Crystal record: Mg3F2I2Br2 (Imm2)

This crystal was modelled from Mg3F2I4 (I4/mmm; itself a randomly generated crystal) by replacing 50% of the I by Br in an ordered pattern.

How was it computed?
We optimised the atoms and lattice with plane-wave LDA in VASP, keeping the symmetry. We then ran the hybrid PBE0@PBE (GPAW) and GLLB-SC (GPAW) on the result. For comparison we relaxed it with the machine-learned potential PET-MAD-S 1.6.

Computing times, on virtual CPUs of a shared server
Method | k-points | One run
LDA (VASP) | 4×4×4 | not given
GLLB-SC (GPAW) | 4×4×4 | 2.7 min on 6 CPUs
PBE0@PBE (GPAW) | 3×3×3 | 4.4 min on 4 CPUs
PET-MAD-S 1.6 | n/a | under 1 s on 1 CPU
One run is the wall time to compute the 9-atom cell from scratch, at fixed geometry with those k-points, plus any analysis of its bands, orbitals and charges, which differs between methods.

Spin-orbit coupling is left out of the properties listed below, though the crystal holds I. The formation energy's elemental references include the Br2 molecule and the I2 molecule.

Where are the atoms?
The crystal is orthorhombic, Imm2 (No. 44), with a = 7.498 Å, b = 7.946 Å, c = 7.905 Å. Its sites are F 4c (1/4, 0, 0.508); Mg 2b (1/2, 0, 0.001), 2b (1/2, 0, 0.486), 2a (0, 0, 0.520); I 4d (0, 0.254, 0.258); Br 4d (0, 0.275, 0.731).

What is known of its stability?
At 0 K, PET-MAD-S 1.6 finds no imaginary vibration in a supercell of 72 atoms. Its LDA energy of mixing from Mg3F2I4 and Mg3F2Br4 in the I4/mmm structure is +5 meV/atom.

What does the calculation predict?
Property | Method and value
Band gap (eV) | LDA gives 2.32, PBE0@PBE gives 4.31, GLLB-SC gives 5.25
Formation energy (eV/atom) | LDA gives −2.129, PET-MAD-S 1.6 gives −2.139
Volume per atom (Å³) | LDA gives 26.16, PET-MAD-S 1.6 gives 27.97
Bulk modulus (GPa) | PET-MAD-S 1.6 gives 26
Harmonic-mean electron mass (m_e) | LDA gives 0.388
Harmonic-mean hole mass (m_e) | LDA gives 0.96

In LDA the gap is direct; the valence edge is mainly I p and Br p.